Relaxed structures from a DFT study of randomly placed Li atoms on Al sites in LiAl (Fd-3m); 6.2 per 100 lattice sites, or 12% of the Al sites

They can include metastable forms, forms that only their symmetry keeps from distorting, and reference structures, such as a clean host or a free molecule. Many lattices were held, and may come from another functional. Learned potentials proposed many of the starting structures, and made any amorphous part.

A periodic cell (84 Al and 108 Li atoms), relaxed in PBEsol with the lattice free:
192
Lattice="9.5243 9.5054 -0.0046 -9.4963 9.4806 -6.2984 -6.3493 6.3305 12.6395" pbc="T T T"
Li -3.144 15.823 -6.296
Al 0 18.96 -6.279
Li -1.579 14.258 -4.774
Al -7.932 11.09 -4.717
Li -4.761 11.092 -4.702
Al -4.779 14.197 -4.719
Al -1.564 17.395 -4.717
Li 1.583 17.404 -4.732
Li -3.149 9.474 -3.15
Al 0.01 9.492 -3.151
Al -3.147 12.65 -3.162
Al -6.274 15.808 -3.161
Al 0.005 15.826 -3.164
Li 3.194 15.82 -3.175
Al -3.167 6.327 -3.147
Li -9.489 9.491 -3.145
Al -6.339 9.491 -3.143
Li 0.045 12.599 -3.125
Li -6.363 12.672 -3.077
Li -3.161 15.769 -3.14
Li -1.564 4.723 -1.585
Li -4.751 7.9 -1.571
Al -1.565 7.914 -1.577
Li 1.61 7.905 -1.573
Al -11.085 11.087 -1.574
Al -4.733 11.066 -1.554
Li -1.567 11.062 -1.55
Li 1.594 11.065 -1.552
Li 4.812 11.054 -1.63
Al -1.557 14.217 -1.558
Li 1.6 14.237 -1.589
Al 4.775 14.239 -1.6
Li -7.916 14.25 -1.58
Al -4.781 17.375 -1.578
Li -1.597 17.435 -1.616
Al 1.608 17.399 -1.571
Li -7.93 11.064 -1.545
Li -4.709 14.219 -1.547
Li 3.17 12.64 -0.067
Li -0.022 3.16 0.023
Li -3.149 6.312 -0.019
Al -0.012 6.333 0.001
Li -6.32 9.47 0.034
Al -3.151 9.483 0.019
Li 0.063 9.48 0.016
Al 3.229 9.483 0.021
Li 6.347 9.503 -0.002
Al -12.654 12.667 0.046
Li -9.464 12.693 -0.016
Al -6.318 12.651 0.025
Al 0.006 12.674 0.038
Al 6.362 12.65 -0.011
Li -6.357 15.753 -0.005
Li 0.01 15.816 0.005
Al 3.185 15.815 0.012
Al -3.165 15.861 -0.002
Li -6.277 18.976 0.012
Li -3.144 18.974 0.009
Al -0.005 18.982 0.005
Li 3.135 6.375 0.073
Li -3.135 12.642 0.061
Al 4.756 11.105 1.546
Li 4.777 14.23 1.546
Al -7.933 17.423 1.547
Li 1.596 4.728 1.586
Al -1.577 4.756 1.568
Al -4.733 7.896 1.591
Li -1.571 7.903 1.601
Li 1.579 7.923 1.601
Li 4.876 7.883 1.569
Li 7.908 11.042 1.613
Li -11.077 11.085 1.569
Al -7.901 11.06 1.581
Li -4.744 11.066 1.627
Al -1.546 11.064 1.62
Li 1.616 11.102 1.573
Li -7.933 14.235 1.598
Al -4.737 14.232 1.59
Al 1.614 14.222 1.591
Al -11.055 14.257 1.603
Li -1.554 14.29 1.638
Li -4.779 17.416 1.551
Al -1.56 17.397 1.588
Li 1.562 17.369 1.629
Al -4.753 20.595 1.568
Li -3.171 3.18 3.117
Li 0.061 6.321 3.132
Li 3.161 9.475 3.084
Li 6.325 9.49 3.147
Al -6.354 15.841 3.143
Li -6.329 18.992 3.148
Al -3.161 18.993 3.134
Al -0.023 3.153 3.155
Li -6.309 6.319 3.163
Al -3.154 6.334 3.18
Li -9.501 9.494 3.164
Al -6.33 9.468 3.194
Li -3.143 9.489 3.177
Al 0.007 9.507 3.206
Al -9.497 12.648 3.16
Li -6.33 12.644 3.177
Li 0.006 12.65 3.199
Li -12.672 12.653 3.154
Al -3.165 12.666 3.199
Al 3.224 12.662 3.169
Li -3.166 15.822 3.169
Li 0.015 15.819 3.172
Li -9.494 15.864 3.189
Al -6.297 22.178 3.186
Al -4.74 4.755 4.732
Li -1.571 4.755 4.734
Al -1.541 7.907 4.719
Al -11.087 11.064 4.743
Li -7.908 11.057 4.749
Al -4.749 11.058 4.75
Li 1.584 11.119 4.709
Li 4.834 11.059 4.712
Li -11.112 14.214 4.724
Al -7.926 14.235 4.749
Li 1.583 14.295 4.724
Li -7.92 17.419 4.741
Al -4.747 17.4 4.735
Li -1.541 17.377 4.696
Al 1.611 17.394 4.74
Al -7.914 20.565 4.747
Li -4.738 20.569 4.726
Li -4.723 7.949 4.804
Li 1.606 7.886 4.76
Li -1.644 11.079 4.819
Li -4.768 14.244 4.753
Al -1.569 14.228 4.761
Al -14.248 14.261 4.767
Li -11.07 17.446 4.779
Li -3.147 6.341 6.316
Al -0.021 6.348 6.336
Li -6.362 9.473 6.347
Li -3.161 9.494 6.341
Li -0.021 9.551 6.311
Al -6.325 12.64 6.315
Li -9.506 12.66 6.335
Li 3.194 12.707 6.282
Al -9.541 15.816 6.3
Li -6.349 15.811 6.325
Al -3.155 15.823 6.32
Li 0.003 15.826 6.333
Li -9.519 18.96 6.33
Al -6.335 18.998 6.318
Li -3.15 18.985 6.301
Al 0.023 18.966 6.319
Li -6.306 22.146 6.317
Al -3.175 22.159 6.326
Al -6.317 6.338 6.359
Li -3.165 12.688 6.363
Al -0.005 12.677 6.359
Li -12.667 15.852 6.361
Li -4.733 4.773 7.93
Al -4.741 7.929 7.928
Li -1.63 7.97 7.876
Li -4.725 11.042 7.879
Al -7.934 11.083 7.911
Al -1.584 11.092 7.924
Li 1.626 11.102 7.914
Al -11.091 14.237 7.9
Li -7.923 14.237 7.9
Al -4.773 14.243 7.917
Al 1.604 14.244 7.891
Al -7.924 17.384 7.901
Li -4.751 17.409 7.879
Al -1.582 17.412 7.901
Li 1.57 17.367 7.944
Al -4.742 20.543 7.922
Li -1.574 20.563 7.88
Li -1.573 14.299 7.969
Li -3.188 6.329 9.458
Li -9.512 9.495 9.474
Al -6.344 9.474 9.472
Li -3.17 9.548 9.54
Al 0.004 9.52 9.465
Li -6.347 12.655 9.485
Al -3.159 12.661 9.497
Li -0.005 12.677 9.479
Li 0.013 15.813 9.498
Li 3.162 15.817 9.484
Li -3.22 15.881 9.508
Al -3.152 18.976 9.483
Al -7.925 7.917 11.064
Li -4.814 7.886 11.071
Al -4.791 11.094 11.085
Li -1.562 11.14 11.121
Li 1.537 14.225 11.07
Al -1.619 14.262 11.07
Al -3.199 9.48 12.62

A periodic cell (84 Al and 108 Li atoms), relaxed in PBEsol with the lattice free:
192
Lattice="0.0146 -12.6718 6.3037 -12.6614 0.009 -6.3147 6.3461 -6.365 -12.6509" pbc="T T T"
Al -6.3 -9.521 -15.811
Li -6.283 -6.343 -15.798
Al -3.131 -6.343 -15.799
Al -4.74 -14.305 -14.224
Li -4.712 -11.112 -14.215
Li -7.867 -7.938 -14.231
Al -4.713 -7.939 -14.239
Li -1.546 -7.935 -14.237
Al -7.899 -4.77 -14.23
Al -3.149 -15.86 -12.656
Li -6.302 -9.515 -12.652
Al -3.131 -9.513 -12.651
Li 0.037 -9.511 -12.663
Li -3.148 -6.349 -12.67
Li -6.322 -15.886 -12.625
Al -6.291 -12.702 -12.648
Li -3.15 -12.72 -12.642
Al 3.176 -9.51 -12.639
Al 0.008 -6.356 -12.644
Al -6.3 -6.346 -12.648
Li 3.202 -6.31 -12.637
Al -9.456 -3.233 -12.642
Al -4.686 -17.466 -11.081
Al -1.547 -14.287 -11.064
Li 1.589 -14.272 -11.082
Li -7.892 -11.101 -11.105
Al -4.723 -11.094 -11.075
Li -1.554 -11.113 -11.062
Al 1.602 -11.112 -11.061
Al -7.914 -7.944 -11.095
Al -1.561 -7.941 -11.077
Li 1.596 -7.928 -11.066
Al 4.786 -7.912 -11.082
Li -7.864 -4.814 -11.057
Al -4.754 -4.772 -11.068
Li -1.654 -4.757 -11.11
Li -4.755 -14.298 -11.033
Li -4.691 -7.888 -11.025
Li -3.12 -15.868 -9.504
Al 0.014 -15.874 -9.503
Li -6.28 -15.849 -9.492
Li -6.321 -12.657 -9.506
Al -3.158 -12.697 -9.485
Al 3.18 -12.696 -9.515
Li -9.471 -9.537 -9.475
Al -6.328 -9.487 -9.501
Li -3.156 -9.527 -9.491
Al 0.014 -9.511 -9.5
Li 3.2 -9.519 -9.508
Li -9.489 -6.357 -9.485
Li -6.332 -6.365 -9.486
Al 3.178 -6.361 -9.466
Li -3.132 -6.319 -9.485
Li 0.002 -6.318 -9.517
Li -9.491 -3.182 -9.487
Al -6.311 -3.197 -9.509
Li -3.152 -3.177 -9.478
Li 3.102 -15.845 -9.439
Li 0.047 -12.735 -9.436
Li -7.838 -14.294 -7.956
Li -1.612 -7.9 -7.992
Li -4.727 -4.8 -7.958
Li 1.586 -17.456 -7.909
Li 4.727 -17.475 -7.896
Li -4.719 -17.37 -7.914
Al -1.524 -17.45 -7.925
Li -1.612 -14.288 -7.864
Li 1.598 -14.272 -7.902
Al -4.725 -14.246 -7.912
Li 4.777 -14.249 -7.92
Al -7.907 -11.091 -7.909
Li -4.736 -11.086 -7.916
Al -1.563 -11.092 -7.918
Li 1.601 -11.091 -7.93
Al 4.769 -11.138 -7.929
Al 1.596 -7.959 -7.909
Li -7.934 -7.911 -7.928
Al -4.748 -7.937 -7.912
Al -7.914 -4.754 -7.912
Li 1.577 -4.76 -7.938
Al -11.084 -1.616 -7.901
Li -7.885 -1.624 -7.924
Li -11.05 -4.784 -7.849
Al -1.545 -4.724 -7.824
Li 0.044 -15.816 -6.351
Li -9.51 -12.721 -6.403
Li 3.128 -12.706 -6.358
Al -3.145 -9.478 -6.358
Al 3.204 -9.538 -6.37
Li 0.002 -6.38 -6.375
Li 3.223 -6.371 -6.379
Al -3.192 -3.173 -6.357
Li -6.332 -15.861 -6.342
Li -3.148 -15.859 -6.347
Al 3.214 -15.849 -6.316
Al -6.292 -12.684 -6.348
Al 0.006 -12.659 -6.324
Li -3.14 -12.641 -6.326
Al -9.497 -9.492 -6.304
Li -6.325 -9.51 -6.341
Li -0.02 -9.529 -6.317
Li -9.492 -6.364 -6.308
Al -6.326 -6.337 -6.343
Li -3.193 -6.348 -6.315
Al -9.467 -3.173 -6.315
Li -6.306 -3.201 -6.336
Li 0 -3.04 -6.312
Al 1.625 -17.406 -4.765
Al -7.909 -14.289 -4.786
Li -4.686 -14.305 -4.813
Al 4.741 -14.25 -4.768
Li -7.903 -11.124 -4.788
Al -4.715 -11.07 -4.756
Li 1.52 -4.708 -4.792
Li -4.76 -1.588 -4.755
Li 4.813 -17.416 -4.69
Li 1.587 -14.257 -4.737
Al -1.542 -14.228 -4.743
Li -1.559 -11.088 -4.723
Al 1.598 -11.08 -4.745
Li -11.107 -7.959 -4.715
Li 1.668 -8.002 -4.745
Al -7.903 -7.919 -4.743
Li -4.753 -7.924 -4.749
Li -1.599 -7.933 -4.715
Al -11.075 -4.755 -4.744
Li -7.895 -4.77 -4.739
Al -4.723 -4.74 -4.73
Li -1.616 -4.701 -4.745
Li -11.043 -1.567 -4.738
Al -7.903 -1.589 -4.73
Li -1.564 -1.602 -4.734
Al -0.052 -15.881 -3.2
Li 3.173 -15.811 -3.159
Al -9.478 -12.695 -3.185
Li -6.308 -12.704 -3.214
Al -3.155 -12.677 -3.173
Al 3.197 -12.674 -3.18
Li -9.489 -9.526 -3.191
Al -6.319 -9.504 -3.179
Li -3.121 -9.483 -3.173
Al 0.021 -9.479 -3.165
Al -9.51 -6.357 -3.151
Li -6.313 -6.327 -3.159
Al -3.142 -6.318 -3.161
Li -9.481 -3.169 -3.166
Al -6.323 -3.164 -3.154
Li -3.134 -3.102 -3.176
Li 0.073 -12.686 -3.12
Li -0.055 -6.36 -3.084
Al 0.025 -3.21 -3.131
Al -4.738 -14.262 -1.6
Li -1.578 -14.253 -1.612
Li 1.6 -14.299 -1.585
Li -11.031 -11.086 -1.605
Al -7.905 -11.095 -1.609
Li -4.727 -11.1 -1.597
Al -1.56 -11.091 -1.583
Li 1.603 -11.072 -1.586
Li -7.914 -7.929 -1.581
Al -4.734 -7.907 -1.603
Al 1.589 -7.937 -1.581
Al -7.914 -4.754 -1.587
Li -4.721 -4.737 -1.582
Al -1.587 -4.719 -1.562
Li -1.569 -1.578 -1.553
Al -4.711 -1.539 -1.601
Li -1.597 -7.94 -1.55
Li -9.475 -12.702 -0.024
Al -6.328 -12.676 -0.038
Li -3.116 -12.718 0.031
Al 0.01 -12.66 -0.023
Al -12.602 -12.636 -0.015
Li -6.321 -9.518 -0.01
Al -3.179 -9.49 -0.018
Li 0.014 -9.524 -0.005
Al -0.015 -6.38 0.01
Al -6.333 -6.331 -0.01
Li -3.154 -6.321 0.007
Li 0.017 -3.163 0
Al 1.582 -11.146 1.55
Li -1.582 -11.044 1.549
Li 1.626 -14.263 1.56
Li -7.901 -11.098 1.562
Al -4.733 -11.097 1.567
Al -1.614 -7.94 1.599
Li -1.58 -4.752 1.569
Li -6.304 -12.657 3.135
Al -3.149 -12.652 3.119
Li -0.038 -12.728 3.138
Li 0.025 -9.5 3.13
Li 0.005 -6.343 3.145

A periodic cell (84 Al and 108 Li atoms), relaxed in PBEsol with the lattice free:
192
Lattice="9.5068 9.511 0.0081 -6.3145 9.4795 -9.4784 -6.3229 6.3365 12.6602" pbc="T T T"
Li -4.759 11.073 -7.894
Al -1.556 14.227 -7.916
Al 1.623 17.405 -7.912
Li -3.184 12.613 -6.369
Li -6.254 9.511 -6.331
Al -3.164 9.503 -6.33
Al 0 12.668 -6.322
Li 0.034 15.804 -6.332
Al 3.156 15.835 -6.336
Li -4.765 7.924 -4.752
Li 1.587 11.077 -4.76
Li -1.632 14.27 -4.791
Li 1.561 17.479 -4.784
Li -1.555 7.919 -4.732
Al -7.871 11.08 -4.708
Li -4.764 11.12 -4.73
Al -1.594 11.054 -4.749
Al -4.735 14.234 -4.726
Al 1.606 14.258 -4.741
Li 4.738 14.261 -4.73
Al -1.542 17.42 -4.716
Al -6.332 9.517 -3.154
Li -3.205 9.454 -3.222
Li 0.015 12.644 -3.214
Al -3.161 12.681 -3.157
Al -0.022 15.836 -3.202
Li 3.175 15.923 -3.203
Al -3.155 6.314 -3.147
Li -0.014 6.322 -3.132
Al 0.003 9.508 -3.133
Li 3.172 9.531 -3.139
Li -6.318 12.662 -3.132
Al 3.15 12.693 -3.134
Li 6.337 12.68 -3.14
Al -6.298 15.823 -3.133
Li -3.137 15.811 -3.144
Li 0.072 18.997 -3.081
Al 1.574 4.743 -1.563
Li -4.743 7.908 -1.566
Al -1.596 7.91 -1.6
Li 1.652 7.883 -1.581
Al 4.755 7.937 -1.593
Al -4.748 11.046 -1.587
Li -7.897 11.109 -1.561
Li -1.613 11.088 -1.571
Li 1.632 11.052 -1.579
Al 7.921 11.062 -1.586
Li -4.73 14.241 -1.572
Al -1.53 14.217 -1.587
Li 1.565 14.302 -1.596
Al 4.739 14.291 -1.604
Al -4.704 17.397 -1.554
Li -1.568 17.416 -1.599
Li 1.62 17.404 -1.592
Li -1.591 4.709 -1.5
Li 4.794 11.101 -1.518
Al -7.893 14.233 -1.546
Al -1.544 20.575 -1.544
Al 3.17 3.186 -0.008
Li -3.154 6.325 0.027
Al 0.014 6.348 0.029
Li 3.212 6.338 -0.007
Li -6.367 9.457 -0.028
Al -3.143 9.494 0.033
Li 0.014 9.457 -0.043
Li 6.345 9.462 -0.009
Al 9.484 9.509 0.002
Li -3.173 12.647 -0.001
Al -6.3 12.662 0.029
Li 0.008 12.675 0.044
Li 3.193 12.696 -0.031
Li 6.329 12.678 0.041
Al -9.473 15.815 0.027
Li -6.31 15.823 0.025
Al -3.109 15.799 -0.006
Al 3.199 15.804 0.046
Li 0.048 15.889 -0.032
Li -3.115 18.998 0.026
Al 0.04 18.986 0.018
Al -3.12 22.15 0.021
Li 0.028 3.134 0.057
Al 3.215 9.479 0.077
Li -9.49 12.647 0.053
Li -1.534 14.225 1.548
Al -1.573 4.769 1.59
Li 1.615 4.8 1.617
Al -4.744 7.902 1.581
Li -1.532 7.946 1.646
Al 1.598 7.914 1.571
Al -7.901 11.068 1.597
Li -4.733 11.06 1.59
Al -1.551 11.056 1.565
Al 4.76 11.084 1.576
Li 7.866 11.091 1.594
Al -11.073 14.238 1.603
Al -4.716 14.243 1.598
Li 4.781 14.202 1.632
Li -7.908 14.254 1.614
Al 1.616 14.251 1.568
Al -7.899 17.41 1.604
Li -4.709 17.401 1.579
Al -1.546 17.411 1.597
Li 1.618 17.394 1.611
Al -4.709 20.581 1.585
Li -1.549 20.57 1.613
Li 4.798 7.911 1.657
Li 1.598 11.086 1.673
Li 6.323 9.54 3.148
Al -3.116 12.631 3.147
Li -6.304 19.002 3.144
Al -0.028 3.214 3.167
Al -3.139 6.337 3.18
Li -0.001 6.328 3.181
Li 3.176 6.364 3.162
Al -6.319 9.491 3.181
Li -3.165 9.485 3.172
Li 0.045 9.495 3.174
Li 3.183 9.478 3.178
Al -9.47 12.66 3.188
Li -6.327 12.664 3.19
Li 0.01 12.66 3.186
Li 3.204 12.65 3.163
Li 6.37 12.7 3.215
Al -6.301 15.82 3.175
Li -3.123 15.817 3.177
Al 0.049 15.796 3.164
Li 3.209 15.844 3.184
Li -9.528 15.874 3.224
Al -3.136 18.976 3.187
Li 0.032 18.998 3.195
Li -3.134 22.143 3.168
Li 1.589 7.909 4.715
Li -1.528 11.004 4.727
Li 4.763 11.092 4.733
Li -11.083 14.232 4.737
Li -4.716 14.231 4.747
Li 1.663 14.206 4.741
Li -7.871 17.421 4.738
Li -4.729 20.572 4.735
Li -1.573 4.775 4.798
Li -4.715 7.909 4.778
Al -1.572 7.926 4.767
Li -7.897 11.08 4.785
Al -4.732 11.075 4.759
Al 1.622 11.089 4.771
Al -1.553 14.233 4.768
Al -7.911 14.263 4.779
Al 4.764 14.282 4.789
Al -4.727 17.406 4.762
Li -1.534 17.382 4.77
Al 1.611 17.413 4.779
Al -1.558 20.583 4.774
Al 3.183 9.504 6.314
Li -3.144 12.643 6.329
Al 0.02 12.621 6.321
Al 6.337 12.684 6.334
Li -6.331 15.824 6.336
Al 3.197 15.844 6.35
Li -3.149 19.008 6.335
Li -3.158 6.348 6.357
Li -6.304 9.499 6.357
Al -3.134 9.5 6.356
Li 0.02 9.501 6.357
Li -9.518 12.707 6.394
Al -6.3 12.665 6.35
Li 3.173 12.706 6.412
Al -3.143 15.812 6.35
Li 0.056 15.786 6.394
Al 0.026 18.999 6.352
Al -4.753 7.917 7.923
Li -1.569 7.919 7.919
Al -7.901 11.087 7.929
Al -1.568 11.09 7.926
Li 1.616 11.067 7.899
Al -4.751 14.261 7.939
Li 1.599 14.253 7.916
Li 4.78 14.272 7.929
Al -1.576 17.423 7.945
Li 1.613 17.422 7.947
Li -4.7 11.113 7.977
Li -1.603 14.196 7.952
Al -6.323 9.503 9.527
Li -3.155 9.503 9.505
Al 0.012 9.508 9.489
Li -3.155 12.666 9.505
Li 0.064 12.701 9.453
Al -0.004 15.834 9.509
Li 3.139 15.782 9.466
Li -1.591 11.137 11.018
Li -4.769 7.909 11.075
Li 1.598 14.257 11.08
Al 0.004 12.682 12.651
